Relaxed structures from a DFT study of these cases:
- an O vacancy with added N near the interface of amorphous Al2O3 on amorphous InGaZnO4
- an O vacancy near the interface of amorphous Al2O3 on amorphous InGaZnO4

They can include metastable forms and reference structures, such as a clean host or a free molecule. Learned potentials proposed many of the starting structures, and made any amorphous part.

A periodic cell (Al52Ga20In20NO157Zn20, charge +3), relaxed in r2SCAN:
270
Lattice="11 0 0 0 11 0 0 0 25.6374" pbc="T T T"
Ga 8.386 3.698 0.242
O 7.596 9.504 0.194
O 0.292 9.675 0.301
In 2.703 3.904 0.547
Zn 6.844 0.218 0.59
O 5.926 7.157 0.69
Zn 3.773 0.457 0.775
Ga 5.778 5.229 1.101
O 8.95 5.309 1.069
In 3.895 7.553 1.1
O 5.762 3.179 1.183
In 9.314 9 1.239
O 3.899 5.445 1.276
O 9.222 2.647 1.523
In 10.959 5.781 1.475
O 3.314 9.617 1.521
O 2.967 2.07 1.604
Zn 0.136 2.667 1.565
O 0.336 0.729 1.7
O 5.49 0.28 2.084
Zn 1.606 10.202 2.052
O 1.043 4.183 2.297
Ga 5.859 2.024 2.57
O 9.741 7.374 2.552
O 8.788 10.429 2.664
O 6.405 5.498 2.893
Zn 8.393 5.74 2.977
O 4.452 7.691 3.12
Ga 10.35 0.189 3.223
O 1.206 6.624 3.33
Ga 2.912 1.947 3.447
Zn 8.905 2.8 3.442
O 0.422 9.623 3.511
In 4.379 9.839 3.475
O 7.269 1.839 3.693
O 2.746 0.157 3.808
O 4.655 2.545 3.906
Ga 10.881 7.833 3.938
Ga 1.452 4.75 4.018
Zn 5.073 4.624 4.059
O 9.32 4.498 4.201
Zn 3.002 7.046 4.272
O 10.148 1.511 4.411
In 6.149 7.343 4.383
O 6.172 9.434 4.405
O 1.797 2.885 4.507
In 7.629 10.897 4.488
O 3.266 5.14 4.554
O 8.024 6.879 5.049
O 3.067 8.76 5.122
Zn 1.629 10.029 5.072
O 6.242 4.085 5.529
Ga 5.674 2.33 5.615
Zn 0.121 2.713 5.684
O 10.813 7.963 5.708
O 0.848 4.843 5.817
O 9.03 10.121 5.819
In 8.345 4.927 5.974
O 6.66 0.892 6.085
O 5.106 6.744 6.117
In 2.764 3.929 6.387
O 4.08 2.197 6.587
In 8.822 8.185 6.705
Zn 0.369 6.427 6.8
O 1.024 10.64 6.789
In 3.986 8.232 6.989
O 9.703 2.506 7.114
In 9.966 0.375 7.204
Zn 2.724 0.819 7.201
O 1.448 2.466 7.231
Zn 5.673 5.343 7.431
O 9.492 6.204 7.393
O 4.197 10.312 7.395
O 1.878 7.539 7.602
O 7.454 4.437 7.795
O 7.039 8.738 7.775
In 6.381 10.779 7.824
Ga 0.954 9.134 7.908
O 4 4.436 7.97
O 10.204 8.893 8.439
O 8.354 0.344 8.544
O 6.019 1.878 8.648
In 8.027 2.554 8.57
Ga 4.349 2.673 8.577
In 0.222 3.051 8.841
Zn 8.549 5.528 9.046
O 3.307 1.114 9.14
O 4.244 8.24 9.107
O 10.875 0.961 9.29
O 5.949 6.04 9.315
Ga 3.884 10.121 9.338
O 1.974 9.673 9.39
Zn 2.291 7.485 9.598
O 9.44 3.834 9.664
In 6.356 8.1 9.672
O 5.684 10.378 9.916
Zn 1.588 0.473 10.024
O 1.666 3.919 10.015
Ga 10.008 7.959 10.093
O 8.339 7.101 10.209
O 4.502 3.389 10.396
Ga 4.73 5.248 10.421
O 0.484 6.928 10.358
In 9.308 0.231 10.535
Zn 5.98 1.369 10.584
O 7.893 1.786 10.698
O 3.209 6.342 10.814
Ga 2.835 3.01 11.202
O 9.759 9.369 11.297
O 2.066 1.406 11.591
In 1.198 5.351 11.63
In 9.118 3.084 11.749
O 3.444 9.361 11.762
Zn 7.509 6.41 12.004
Ga 4.248 7.493 11.988
O 5.948 8.43 11.993
O 5.424 5.905 12.074
O 5.158 1.225 12.282
O 10.959 3.683 12.296
O 10.055 1.028 12.444
Zn 5.072 10.31 12.354
O 8.092 4.692 12.477
O 2.791 4.185 12.586
Ga 0.851 1.275 12.932
Ga 9.817 8.959 13.121
Ga 2.305 9.147 13.248
O 8.326 7.795 13.273
O 0.559 8.308 13.386
Zn 4.321 4.856 13.464
O 3.233 7.399 13.49
O 0.559 5.652 13.64
Ga 5.951 2.031 13.688
O 7.822 2.23 13.75
Ga 6.707 8.466 13.825
O 1.504 10.779 13.794
O 5.862 3.829 14.035
Al 0.03 4.037 14.098
Al 7.704 4.126 14.101
O 6.274 10.225 14.064
O 0.718 2.386 14.35
Al 0.645 7.037 14.635
O 9.516 10.022 14.591
In 9.312 1.131 14.801
O 9.389 3.886 14.869
O 7.416 5.637 15.076
O 3.109 9.3 15.059
O 5.704 7.654 15.244
O 4.095 5.739 15.323
Al 3.618 7.566 15.306
O 5.321 1.481 15.377
Al 1.911 10.499 15.532
O 10.207 7.312 15.601
O 1.959 6.829 15.746
Al 6.18 10.964 15.67
O 3.034 3.425 15.754
Al 5.779 5.765 15.855
O 0.659 4.293 15.989
Al 2.433 5.086 16.05
Al 8.654 6.546 16.009
Al 1.366 2.545 16.052
Al 9.819 9.043 16.098
O 7.819 0.368 16.22
O 2.21 1.025 16.262
O 8.159 8.29 16.329
O 0.488 9.712 16.317
Al 4.575 2.815 16.364
O 10.479 1.928 16.528
Al 9.761 3.639 16.676
O 5.695 4.166 16.782
O 5.529 9.793 16.805
Al 6.501 8.257 16.941
O 8.032 2.905 17.236
O 8.915 5.238 17.211
O 3.925 7.714 17.279
O 6.598 6.437 17.411
Al 7.236 4.428 17.618
O 2.733 10.234 17.726
Al 7.862 1.242 17.753
O 2.484 5.247 17.83
Al 4.169 9.355 17.825
O 4.253 1.998 17.887
O 1.519 2.629 18.016
Al 0.997 9.638 18.019
Al 2.614 1.106 18.091
Al 2.691 6.919 18.303
O 10.137 9.134 18.438
O 10.312 3.588 18.479
O 6.441 0.619 18.62
Al 10.85 1.842 18.573
Al 1.141 4.339 18.646
O 1.347 8.016 18.578
O 9.277 0.89 18.738
O 6.735 8.557 18.721
O 0.827 0.248 18.778
O 0.123 5.803 18.939
Al 9.448 5.101 19.213
Al 7.192 6.845 19.165
O 7.448 4.815 19.343
Al 10.672 7.499 19.271
Al 5.076 1.608 19.424
O 8.931 6.891 19.385
O 4.542 9.411 19.627
Al 9.453 10.35 19.558
Al 6.355 10.064 19.715
O 3.301 0.982 19.871
O 3.433 6.801 19.926
O 1.887 4.259 20.341
O 0.436 1.965 20.397
O 5.954 2.883 20.412
O 5.945 6.469 20.395
O 7.966 10.237 20.439
Al 0.97 0.253 20.636
Al 4.816 7.834 20.726
Al 6.151 4.691 20.771
O 2.082 9.809 20.837
O 5.552 0.436 20.869
O 9.785 4.682 20.931
Al 3.745 10.569 20.884
Al 2.946 5.511 21.029
O 0.067 7.532 21.026
O 10.447 10.393 20.976
Al 1.299 3.005 21.458
O 6.135 8.871 21.505
O 4.37 4.631 21.646
Al 6.569 1.756 21.746
Al 1.671 8.186 21.701
Al 0.065 5.769 21.783
Al 7.562 9.698 22.046
O 1.804 6.3 22.125
O 3.587 8.191 22.058
O 8.253 2.329 22.214
O 7.191 4.847 22.299
Al 8.882 4.16 22.372
O 0.939 0.556 22.485
O 2.692 2.455 22.527
O 0.471 3.977 22.658
Al 10.58 10.272 22.738
O 3.832 10.922 22.72
O 9.047 9.119 22.824
Al 4.137 3.402 22.899
O 7.031 0.146 23.023
O 9.76 5.925 23.039
O 5.628 2.464 23.095
O 0.826 8.985 23.211
Al 2.429 0.842 23.273
Al 9.163 7.481 23.423
Al 5.343 10.792 23.642
Al 6.567 5.708 23.717
Al 4.153 7.84 23.656
Al 8.58 1.57 23.806
O 4.993 6.365 23.771
O 7.545 7.181 24.052
O 9.924 0.395 24.163
O 9.346 3.448 24.184
Al 0.147 3.717 24.333
O 5.338 9.104 24.269
O 4.07 3.471 24.677
Al 1.603 9.236 24.762
O 2.059 0.035 24.857
O 2.877 8.039 24.912
Al 5.721 2.649 24.988
O 5.143 0.814 25.088
O 6.738 4.555 25.107
Al 6.619 8.227 25.146
O 7.479 1.913 25.188
O 0.668 2.282 25.224
N 9.975 7.681 25.176
O 0.06 7.128 25.329
Al 0.304 0.545 25.449
O 0.944 4.849 25.421

A periodic cell (Al52Ga20In20NO157Zn20, charge +4, net moment 1 μB), relaxed in r2SCAN:
270
Lattice="11 0 0 0 11 0 0 0 25.6374" pbc="T T T"
O 7.622 9.498 0.196
Ga 8.38 3.691 0.276
O 0.306 9.72 0.362
In 2.711 3.919 0.543
Zn 6.867 0.216 0.602
O 5.939 7.157 0.688
Zn 3.779 0.459 0.787
Ga 5.794 5.236 1.101
O 8.959 5.293 1.098
In 3.91 7.557 1.1
O 5.79 3.185 1.184
In 9.354 9.061 1.228
O 3.916 5.448 1.286
In 10.962 5.8 1.437
O 3.322 9.627 1.535
O 2.996 2.084 1.604
O 9.222 2.632 1.553
Zn 0.131 2.703 1.581
O 0.358 0.777 1.752
O 5.522 0.277 2.106
Zn 1.62 10.231 2.076
O 1.064 4.216 2.272
O 9.756 7.411 2.509
Ga 5.859 2.033 2.569
O 8.794 10.489 2.642
O 6.431 5.501 2.892
Zn 8.421 5.743 3.001
O 4.476 7.697 3.113
Ga 10.354 0.221 3.255
O 1.215 6.655 3.301
Ga 2.912 1.97 3.443
Zn 8.909 2.799 3.47
O 0.418 9.649 3.516
In 4.381 9.845 3.477
O 7.265 1.866 3.701
O 2.759 0.182 3.817
O 4.658 2.567 3.902
Ga 10.884 7.855 3.916
Zn 5.093 4.633 4.04
Ga 1.481 4.792 3.984
O 9.364 4.486 4.225
Zn 3.009 7.066 4.239
In 6.163 7.337 4.378
O 6.157 9.426 4.434
In 7.592 10.897 4.436
O 10.145 1.482 4.524
O 1.794 2.925 4.487
O 3.29 5.165 4.539
O 8.042 6.865 5.037
O 3.06 8.773 5.093
Zn 1.636 10.048 5.064
O 6.25 4.109 5.535
Ga 5.677 2.354 5.599
Zn 0.122 2.88 5.657
O 10.801 7.98 5.688
O 0.879 4.91 5.789
O 9.006 10.113 5.75
In 8.37 4.92 5.992
O 6.662 0.912 6.055
O 5.11 6.768 6.118
In 2.79 3.99 6.373
O 4.08 2.245 6.579
In 8.833 8.201 6.69
Zn 0.38 6.475 6.797
O 1.007 10.697 6.755
In 9.955 0.515 6.963
In 3.968 8.258 6.956
O 9.69 2.652 7.071
Zn 2.696 0.886 7.165
O 1.449 2.558 7.225
O 4.192 10.349 7.338
Zn 5.679 5.372 7.414
O 9.508 6.211 7.406
O 1.861 7.615 7.593
O 7.443 4.461 7.809
O 7.064 8.757 7.776
In 6.401 10.787 7.772
Ga 0.927 9.214 7.907
O 4.003 4.474 7.992
O 8.405 0.4 8.398
O 10.195 8.896 8.446
In 8.012 2.566 8.538
O 6.012 1.885 8.633
Ga 4.355 2.699 8.562
In 0.202 3.098 8.825
O 3.307 1.149 9.112
Zn 8.546 5.533 9.051
O 4.233 8.279 9.077
O 10.922 1 9.184
O 5.957 6.079 9.306
Ga 3.884 10.173 9.252
O 1.978 9.732 9.379
Zn 2.313 7.572 9.582
O 9.406 3.81 9.702
In 6.349 8.132 9.659
O 5.681 10.381 9.862
Zn 1.595 0.546 10.009
O 1.602 3.903 10.116
Ga 10.018 7.948 10.072
O 8.35 7.099 10.219
In 9.373 0.207 10.362
O 4.492 3.41 10.397
Ga 4.742 5.263 10.387
O 0.523 6.963 10.365
Zn 5.968 1.309 10.554
O 7.88 1.675 10.639
O 3.225 6.368 10.782
Ga 2.856 3.011 11.232
O 9.772 9.389 11.255
O 2.126 1.39 11.623
In 1.329 5.449 11.617
In 8.999 2.993 11.735
O 3.417 9.339 11.803
Zn 7.516 6.397 11.986
Ga 4.255 7.502 11.986
O 5.931 8.452 11.986
O 5.437 5.904 12.057
O 10.171 1.137 12.236
O 5.158 1.22 12.268
O 10.842 3.748 12.36
Zn 5.021 10.314 12.382
O 8.151 4.692 12.492
O 2.785 4.201 12.616
Ga 0.902 1.175 12.95
Ga 9.794 8.95 13.057
O 8.308 7.804 13.245
Ga 2.281 9.095 13.269
O 0.526 8.265 13.36
Zn 4.355 4.861 13.455
O 3.215 7.327 13.469
O 0.44 5.607 13.556
Ga 5.961 2.005 13.679
O 7.851 2.193 13.698
Ga 6.689 8.465 13.813
O 1.476 10.712 13.851
O 5.893 3.807 14.003
Al 7.711 4.127 14.106
O 6.25 10.222 14.076
Al 0.009 4.014 14.199
O 0.701 2.361 14.311
O 9.515 10.052 14.511
Al 0.588 6.986 14.595
In 9.286 1.142 14.869
O 9.36 3.828 14.914
O 7.419 5.632 15.071
O 3.086 9.236 15.057
O 5.701 7.64 15.241
O 4.106 5.709 15.329
Al 3.6 7.515 15.296
O 5.337 1.481 15.377
O 10.163 7.28 15.564
Al 1.916 10.434 15.609
O 1.927 6.757 15.665
Al 6.16 10.948 15.688
O 3.037 3.394 15.755
O 0.672 4.275 15.943
Al 5.787 5.762 15.864
Al 1.367 2.52 16.049
Al 2.445 5.053 16.049
Al 9.796 9.031 15.986
Al 8.615 6.538 16.057
O 7.809 0.34 16.238
O 2.198 1.004 16.254
O 8.156 8.311 16.32
O 0.428 9.685 16.34
Al 4.575 2.793 16.381
O 10.481 1.917 16.526
Al 9.713 3.596 16.726
O 5.698 4.154 16.783
O 5.497 9.774 16.809
Al 6.499 8.263 16.946
O 8.902 5.204 17.223
O 8.016 2.862 17.261
O 3.894 7.671 17.269
O 6.632 6.437 17.397
Al 7.226 4.392 17.644
O 2.687 10.183 17.66
Al 7.849 1.199 17.79
O 2.461 5.227 17.823
Al 4.135 9.316 17.826
O 4.245 1.967 17.894
O 1.509 2.617 18.01
Al 2.594 1.077 18.097
Al 0.939 9.6 18.055
Al 2.685 6.886 18.332
O 10.303 3.562 18.494
O 6.424 0.581 18.63
Al 10.855 1.821 18.609
O 1.343 7.978 18.584
O 10.159 9.114 18.56
O 9.284 0.865 18.749
Al 1.142 4.318 18.68
O 6.732 8.541 18.724
O 0.842 0.235 18.788
O 0.119 5.775 18.974
Al 9.441 5.079 19.246
Al 7.189 6.833 19.179
Al 10.669 7.477 19.316
Al 5.064 1.573 19.442
O 7.443 4.788 19.355
O 8.925 6.864 19.397
O 4.513 9.376 19.619
Al 9.443 10.34 19.613
Al 6.336 10.027 19.743
O 3.283 0.938 19.865
O 3.432 6.764 19.94
O 0.444 1.956 20.405
O 5.957 2.845 20.426
O 1.899 4.234 20.358
O 5.936 6.44 20.391
O 7.947 10.24 20.464
Al 0.972 0.24 20.66
Al 4.805 7.804 20.732
Al 6.143 4.66 20.785
O 5.523 0.403 20.874
O 2.063 9.786 20.852
Al 3.734 10.536 20.902
O 9.78 4.662 20.956
O 10.434 10.418 21.023
Al 2.948 5.489 21.058
O 0.057 7.509 21.068
Al 1.31 2.98 21.482
O 6.135 8.846 21.476
O 4.377 4.609 21.655
Al 1.661 8.174 21.738
Al 6.573 1.71 21.772
Al 0.069 5.742 21.813
O 1.808 6.285 22.148
O 3.586 8.184 22.064
Al 7.55 9.677 22.067
O 8.258 2.315 22.239
O 7.184 4.834 22.306
Al 8.868 4.145 22.389
O 0.947 0.565 22.503
O 2.706 2.441 22.541
O 0.483 3.967 22.668
O 3.825 10.901 22.738
O 9.042 9.108 22.847
Al 10.578 10.28 22.777
Al 4.149 3.385 22.913
O 6.999 0.125 23.013
O 5.634 2.445 23.108
O 9.762 5.9 23.068
O 0.825 8.994 23.241
Al 2.436 0.832 23.296
Al 9.15 7.459 23.424
Al 6.554 5.702 23.72
Al 4.156 7.837 23.666
Al 5.335 10.785 23.664
Al 8.632 1.612 23.843
O 4.977 6.35 23.772
O 7.53 7.178 24.033
O 9.943 0.404 24.202
O 9.358 3.437 24.208
Al 0.159 3.733 24.346
O 5.352 9.094 24.272
O 4.084 3.466 24.687
Al 1.591 9.228 24.802
O 2.061 0.039 24.882
O 2.89 8.053 24.925
Al 5.731 2.641 24.997
O 5.155 0.807 25.11
O 6.752 4.556 25.11
Al 6.636 8.224 25.15
O 7.492 1.908 25.202
N 9.997 7.671 25.158
O 0.683 2.308 25.252
O 0.964 4.888 25.399
O 0.134 7.239 25.361
Al 0.329 0.572 25.49

A periodic cell (Al52Ga20In20NO157Zn20, charge +1), relaxed in r2SCAN:
270
Lattice="11 0 0 0 11 0 0 0 25.6374" pbc="T T T"
O 7.54 9.486 0.225
O 0.267 9.833 0.214
Ga 8.318 3.764 0.262
In 2.607 3.963 0.512
Zn 6.898 0.233 0.686
Zn 3.53 0.54 0.689
O 5.741 7.176 0.657
Ga 5.719 5.292 1.093
O 9.03 5.337 1.073
In 3.635 7.52 1.09
In 9.335 9.001 1.119
O 5.834 3.219 1.174
In 0.021 6.156 1.223
O 1.476 7.705 1.164
O 3.87 5.388 1.341
O 3.033 2.195 1.647
O 9.112 2.758 1.617
Zn 0.04 2.854 1.625
O 3.349 9.808 1.598
O 0.343 0.898 1.691
Zn 1.468 9.606 1.845
O 0.948 4.449 2.199
O 5.812 0.285 2.358
O 8.787 10.553 2.482
Ga 5.835 2.116 2.584
O 9.628 7.491 2.638
O 6.433 5.542 2.874
Zn 8.466 5.802 2.976
Ga 10.365 0.25 3.102
O 4.336 7.692 3.106
Ga 2.865 2.026 3.457
Zn 8.891 2.862 3.539
O 0.411 9.698 3.507
In 4.287 9.874 3.495
O 1.064 6.703 3.708
O 7.203 2.063 3.813
O 4.618 2.678 3.892
Zn 5.01 4.695 3.989
Ga 1.353 4.86 3.992
Ga 10.746 7.959 4.034
O 2.912 0.351 4.148
In 7.386 10.909 4.158
O 9.361 4.551 4.27
Zn 2.893 7.109 4.27
In 6.053 7.322 4.336
O 1.643 2.994 4.384
O 10.126 1.448 4.474
O 6.033 9.387 4.485
O 3.22 5.178 4.573
Zn 1.619 10.188 5.044
O 7.929 6.887 5.071
O 2.964 8.822 5.131
Ga 5.697 2.416 5.532
O 6.181 4.215 5.545
O 8.785 10.054 5.499
Zn 0.137 2.946 5.683
O 10.678 8.122 5.829
O 6.579 0.89 5.949
O 0.858 4.907 5.909
In 8.299 4.972 5.994
O 5.046 6.812 6.144
In 2.794 4.054 6.406
In 9.772 0.549 6.505
O 4.122 2.325 6.599
In 8.681 8.237 6.646
O 0.834 10.751 6.731
Zn 0.296 6.515 6.785
O 9.698 2.641 7.01
In 3.868 8.286 6.953
Zn 2.715 0.925 7.124
O 1.484 2.534 7.201
O 4.13 10.389 7.325
Zn 5.654 5.389 7.385
O 9.418 6.279 7.423
O 1.75 7.671 7.625
In 6.336 10.817 7.679
O 7.419 4.432 7.816
O 7.027 8.809 7.814
Ga 0.799 9.279 7.883
O 4 4.508 8.053
O 8.421 0.414 8.151
In 8.07 2.548 8.524
O 6.058 1.874 8.648
Ga 4.394 2.705 8.57
O 10.098 9.032 8.608
In 0.232 3.051 8.818
O 3.308 1.165 9.128
Zn 8.529 5.508 9.055
O 4.18 8.317 9.068
Ga 3.856 10.213 9.236
O 5.92 6.11 9.274
O 1.931 9.757 9.344
O 10.928 1.104 9.514
Zn 2.242 7.608 9.595
O 9.425 3.797 9.659
In 6.296 8.147 9.671
O 5.679 10.387 9.821
O 1.678 3.898 10.026
In 9.337 10.93 10.007
Zn 1.62 0.508 10.115
Ga 9.976 7.9 10.133
O 8.307 7.067 10.236
Ga 4.673 5.277 10.321
O 4.526 3.411 10.393
O 0.477 6.921 10.372
Zn 6.091 1.262 10.559
O 8.042 1.508 10.59
O 3.185 6.396 10.768
Ga 2.87 2.997 11.197
O 9.751 9.367 11.298
In 1.198 5.337 11.603
O 2.157 1.396 11.694
In 9.171 2.834 11.74
O 3.388 9.36 11.807
O 5.425 5.912 12.009
Zn 7.521 6.288 11.976
Ga 4.221 7.504 11.966
O 5.899 8.468 11.959
O 5.201 1.218 12.237
O 10.926 3.704 12.27
O 8.116 4.543 12.395
Zn 5.006 10.32 12.383
O 2.833 4.23 12.542
O 10.113 1.061 12.747
Ga 0.932 1.255 13.043
Ga 9.799 8.944 13.102
O 8.307 7.749 13.218
Ga 2.295 9.124 13.309
Zn 4.354 4.896 13.427
O 0.551 8.285 13.402
O 3.259 7.36 13.499
O 0.605 5.621 13.643
Ga 5.928 2.033 13.676
O 7.786 2.187 13.745
Ga 6.698 8.441 13.771
O 1.536 10.751 13.905
O 5.874 3.84 14.006
Al 0.062 4.011 14.071
Al 7.749 4.065 14.058
O 6.255 10.195 14.055
O 0.989 2.52 14.326
Al 0.661 7.001 14.642
O 9.49 9.94 14.595
In 9.308 1.069 14.778
O 9.432 3.815 14.84
O 7.467 5.587 15.035
O 3.134 9.247 15.092
O 5.742 7.615 15.221
O 4.131 5.706 15.332
Al 3.657 7.521 15.316
O 5.32 1.458 15.367
O 10.218 7.248 15.604
Al 1.962 10.447 15.645
O 1.985 6.795 15.744
Al 6.186 10.936 15.66
O 3.074 3.415 15.825
Al 5.829 5.704 15.827
Al 8.657 6.498 16.032
Al 1.411 2.532 16.075
O 0.666 4.279 16.072
Al 2.456 5.064 16.077
Al 9.838 8.984 16.066
O 7.827 0.322 16.213
O 2.251 1.01 16.304
Al 4.598 2.77 16.403
O 8.193 8.247 16.355
O 0.48 9.674 16.364
O 10.536 1.886 16.465
Al 9.818 3.585 16.663
O 5.748 4.11 16.768
O 5.54 9.759 16.791
Al 6.52 8.226 16.931
O 8.077 2.822 17.233
O 8.934 5.162 17.194
O 3.968 7.674 17.288
O 6.646 6.396 17.372
Al 7.281 4.338 17.618
O 2.734 10.175 17.693
Al 7.898 1.165 17.766
Al 4.195 9.322 17.839
O 4.296 1.947 17.922
O 2.519 5.223 17.852
Al 2.637 1.068 18.139
O 1.539 2.594 18.058
Al 0.991 9.596 18.075
Al 2.737 6.889 18.325
O 10.317 3.526 18.502
O 10.184 9.104 18.544
O 6.484 0.548 18.641
Al 10.886 1.801 18.636
Al 1.159 4.315 18.64
O 1.376 7.961 18.566
O 9.323 0.826 18.748
O 6.752 8.512 18.712
O 0.872 0.219 18.826
O 0.119 5.758 18.904
Al 7.207 6.798 19.146
Al 9.454 5.059 19.213
O 7.476 4.749 19.332
O 8.946 6.846 19.346
Al 10.697 7.453 19.272
Al 5.117 1.529 19.462
O 4.555 9.361 19.625
Al 9.478 10.313 19.643
Al 6.384 9.985 19.777
O 3.335 0.908 19.887
O 3.464 6.75 19.938
O 1.877 4.254 20.347
O 0.445 1.93 20.45
O 5.99 2.813 20.448
O 5.955 6.399 20.352
O 7.991 10.204 20.504
Al 0.979 0.213 20.71
Al 4.849 7.779 20.725
Al 6.156 4.632 20.78
O 2.076 9.772 20.849
O 5.566 0.365 20.878
Al 3.764 10.493 20.941
O 9.768 4.728 20.96
Al 2.961 5.482 21.05
O 0.121 7.481 21.004
O 10.455 10.367 21.067
Al 1.305 3.007 21.481
O 6.2 8.795 21.453
O 4.381 4.572 21.629
Al 6.586 1.669 21.808
Al 0.076 5.787 21.826
Al 1.686 8.182 21.762
O 3.623 8.244 22
Al 7.584 9.637 22.123
O 8.264 2.328 22.24
O 1.841 6.29 22.155
O 7.192 4.844 22.299
Al 8.861 4.155 22.384
O 0.994 0.478 22.533
O 2.69 2.461 22.517
O 0.446 3.995 22.642
O 3.866 10.941 22.759
Al 4.145 3.378 22.92
Al 10.615 10.235 22.854
O 6.992 0.118 23.021
O 9.061 9.103 22.958
O 5.615 2.407 23.131
O 9.797 5.976 23.095
Al 2.463 0.851 23.314
O 0.794 8.864 23.272
O 5.016 6.407 23.609
Al 4.16 7.888 23.618
Al 6.58 5.752 23.701
Al 9.249 7.504 23.732
Al 5.344 10.827 23.742
Al 8.672 1.677 23.858
O 7.552 7.186 24.139
O 9.985 0.506 24.178
O 9.316 3.538 24.185
O 5.354 9.118 24.238
Al 0.112 3.921 24.338
O 4.068 3.48 24.691
O 2.863 8.014 24.765
O 2.123 0.49 24.972
Al 5.709 2.636 25.027
Al 1.107 8.343 25.003
O 6.723 4.619 25.107
O 5.182 0.809 25.23
O 7.508 1.954 25.193
O 1.013 5.124 25.238
Al 6.554 8.223 25.184
O 0.563 2.542 25.328
N 10.245 7.672 25.291
Al 0.404 0.713 25.466
